Relaxed structures: Cmcm SrSn(010) on I-42d CdSiAs2(110)

6 cells of SrSn(010) on 3 of CdSiAs2(110), with [201] along [001]; the film is strained by +1.5% and −1.6% in the plane and +0.1% along its normal. The learned potential PET-MAD placed the film on the substrate, for up to three pairs of terminations. DFT then relaxed up to 6 Å on each side of the interface, with the rest of the substrate held and the rest of the film rigid, and the same atoms of each slab alone.

The interface (66 As, 33 Cd, 33 Si, 24 Sn and 24 Sr atoms), relaxed in r2SCAN+rVV10:
180
Lattice="-8.675 6.6295 0 -3.262 -13.259 0 0 0 48" pbc="T T F"
As -7.456 -7.244 7.325
As -9.26 -0.614 7.325
As -2.39 -0.614 7.325
As -3.451 -10.822 7.82
As -5.256 -4.192 7.82
As -7.06 2.437 7.82
Cd -7.915 -9.669 8.22
Cd -9.719 -3.039 8.22
Cd -2.849 -3.039 8.22
Si -5.571 -6.491 8.276
Si -7.376 0.138 8.276
Si -0.505 0.138 8.276
As -4.056 -7.537 9.706
As -5.86 -0.908 9.706
As -7.665 5.722 9.706
Cd -8.401 -6.652 9.794
Cd -10.206 -0.022 9.794
Cd -3.335 -0.023 9.794
Si -4.199 -9.91 9.864
Si -6.004 -3.28 9.864
Si -7.808 3.349 9.864
As -6.431 -10.663 10.124
As -8.235 -4.034 10.124
As -1.364 -4.034 10.124
As -3.013 -10.616 11.813
As -4.817 -3.987 11.813
As -6.622 2.643 11.813
Cd -11.918 -6.613 12
Cd -5.048 -6.613 12
Si -9.432 -3.316 12.01
Si -2.561 -3.316 12.01
Cd -6.852 0.017 12
Si -4.366 3.314 12.01
As -7.513 -7.586 12.141
As -9.317 -0.957 12.141
As -2.446 -0.957 12.141
As -8.422 -4.277 13.905
As -1.551 -4.277 13.905
As -3.355 2.352 13.905
Cd -4.164 -9.944 14.074
Si -8.502 -6.63 14.074
Si -1.631 -6.63 14.074
Cd -5.968 -3.315 14.074
Si -3.435 0 14.074
Cd -7.773 3.315 14.074
As -10.75 -7.324 14.243
As -3.879 -7.324 14.243
As -5.684 -0.695 14.243
As -7.315 -7.324 15.991
As -9.119 -0.695 15.991
As -2.249 -0.695 15.991
Si -5.066 -6.63 16.16
Cd -9.404 -3.315 16.16
Cd -2.533 -3.315 16.16
Si -6.871 0 16.16
Si 0 0 16.16
Cd -4.338 3.315 16.16
As -3.182 -10.907 16.329
As -4.986 -4.277 16.329
As -6.791 2.352 16.329
As -4.084 -7.592 18.077
As -5.889 -0.963 18.077
As -7.693 5.667 18.077
Si -4.164 -9.944 18.246
Cd -8.502 -6.63 18.246
Cd -1.631 -6.63 18.246
Si -5.968 -3.315 18.246
Cd -3.435 0 18.246
Si -7.773 3.315 18.246
As -6.413 -10.639 18.415
As -8.217 -4.009 18.415
As -1.346 -4.01 18.415
As -2.977 -10.639 20.163
As -4.782 -4.01 20.163
As -6.586 2.62 20.163
Cd -5.066 -6.63 20.332
Si -9.404 -3.315 20.332
Si -2.533 -3.315 20.332
Cd -6.871 0 20.332
Cd 0 0 20.332
Si -4.338 3.315 20.332
As -7.52 -7.592 20.5
As -9.324 -0.963 20.5
As -2.453 -0.963 20.5
As -8.422 -4.277 22.249
As -1.551 -4.277 22.249
As -3.355 2.352 22.249
Cd -4.164 -9.944 22.418
Si -8.502 -6.63 22.418
Si -1.631 -6.63 22.418
Cd -5.968 -3.315 22.418
Si -3.435 0 22.418
Cd -7.773 3.315 22.418
As -10.75 -7.324 22.586
As -3.879 -7.324 22.586
As -5.684 -0.695 22.586
As -2.241 -0.708 24.322
As -7.319 -7.308 24.352
As -9.129 -0.689 24.355
Si -3.266 -13.235 24.492
Si -5.057 -6.618 24.502
Cd -9.418 -3.314 24.487
Cd -2.546 -3.333 24.505
Si -6.875 0.015 24.48
Cd -4.363 3.332 24.485
As -3.195 -10.88 24.681
As -5.01 -4.268 24.683
As -6.816 2.375 24.689
As -5.833 -0.98 26.345
As -7.707 5.709 26.422
As -4.076 -7.556 26.453
Si -4.176 -9.941 26.625
Cd -8.517 -6.594 26.605
Si -6.05 -3.34 26.604
Cd -3.378 0.037 26.567
Si -7.819 3.348 26.619
As -6.428 -10.598 26.739
Cd -10.266 -0.01 26.668
As -1.404 -3.995 26.788
As -8.319 -3.946 26.812
Cd -7.339 0.261 28.036
Cd -5.658 -6.416 28.244
Cd -0.368 0.12 28.436
As -3.029 -10.488 28.626
As -6.637 2.735 28.567
Si -7.52 -9.942 28.739
As -4.98 -3.816 28.678
Si -2.603 -3.265 28.713
Si -9.381 -3.222 28.849
As -2.753 -0.877 28.925
As -7.854 -7.593 28.974
As -9.457 -0.858 29.087
Sr -3.066 -6.09 30.782
Sr -4.933 -10.853 30.989
Sr -8.204 -5.328 31.067
Sr -7.165 -0.99 31.28
Sr -6.025 3.727 31.359
Sr -2.272 -1.978 31.596
Sn -10.276 -2.551 32.195
Sn -6.269 -7.959 32.316
Sn -11.282 -6.826 32.255
Sn -8.946 1.904 32.281
Sn -5.252 -3.683 32.364
Sn -4.301 0.791 32.35
Sn -9.573 -0.333 34.097
Sn -8.516 4.159 34.144
Sn -6.939 -10.207 34.182
Sn -10.706 -4.7 34.164
Sn -4.741 -1.422 34.227
Sn -5.837 -5.835 34.263
Sr -3.907 -8.572 34.728
Sr -7.735 -3.092 34.741
Sr -8.812 -7.433 34.754
Sr -2.816 -4.227 34.756
Sr -1.759 0.312 34.761
Sr -6.64 1.367 34.797
Sr -6.912 -10.237 37.569
Sr -5.825 -5.817 37.569
Sr -10.706 -4.712 37.569
Sr -4.738 -1.397 37.569
Sr -9.619 -0.293 37.569
Sr -8.532 4.127 37.569
Sn -3.928 -8.582 38.279
Sn -8.809 -7.477 38.279
Sn -2.841 -4.162 38.279
Sn -7.722 -3.058 38.279
Sn -1.753 0.257 38.279
Sn -6.635 1.362 38.279
Sn -4.467 -10.789 40.223
Sn -3.38 -6.37 40.223
Sn -8.261 -5.265 40.223
Sn -2.293 -1.95 40.223
Sn -7.174 -0.845 40.223
Sn -6.086 3.575 40.223
Sr -6.365 -8.028 40.747
Sr -11.247 -6.923 40.747
Sr -5.278 -3.609 40.747
Sr -10.159 -2.504 40.747
Sr -4.191 0.811 40.747
Sr -9.072 1.916 40.747

The strained slab of Cmcm SrSn(010) alone (24 Sn and 24 Sr atoms), relaxed in r2SCAN+rVV10:
48
Lattice="-8.675 6.6295 0 -3.262 -13.259 0 0 0 22.4" pbc="T T F"
Sr -4.47 -10.771 6.662
Sr -3.383 -6.352 6.662
Sr -8.264 -5.247 6.662
Sr -2.296 -1.932 6.662
Sr -7.177 -0.827 6.662
Sr -6.089 3.592 6.662
Sn -6.367 -8.006 7.184
Sn -11.248 -6.902 7.184
Sn -5.279 -3.587 7.184
Sn -10.161 -2.482 7.184
Sn -4.192 0.833 7.184
Sn -9.073 1.938 7.184
Sn -6.915 -10.216 9.127
Sn -5.828 -5.796 9.127
Sn -10.709 -4.691 9.127
Sn -4.74 -1.377 9.127
Sn -9.621 -0.272 9.127
Sn -8.534 4.148 9.127
Sr -3.932 -8.562 9.84
Sr -8.813 -7.457 9.84
Sr -2.844 -4.143 9.84
Sr -7.725 -3.038 9.84
Sr -1.757 0.277 9.84
Sr -6.638 1.382 9.84
Sr -6.917 -10.223 12.561
Sr -5.83 -5.803 12.561
Sr -10.711 -4.698 12.561
Sr -4.742 -1.384 12.561
Sr -9.624 -0.279 12.561
Sr -8.536 4.141 12.561
Sn -3.933 -8.569 13.271
Sn -8.814 -7.464 13.271
Sn -2.845 -4.149 13.271
Sn -7.727 -3.044 13.271
Sn -1.758 0.271 13.271
Sn -6.639 1.376 13.271
Sn -4.472 -10.776 15.214
Sn -3.384 -6.356 15.214
Sn -8.266 -5.251 15.214
Sn -2.297 -1.936 15.214
Sn -7.178 -0.831 15.214
Sn -6.091 3.588 15.214
Sr -6.37 -8.015 15.738
Sr -11.251 -6.91 15.738
Sr -5.283 -3.595 15.738
Sr -10.164 -2.49 15.738
Sr -4.196 0.825 15.738
Sr -9.077 1.93 15.738
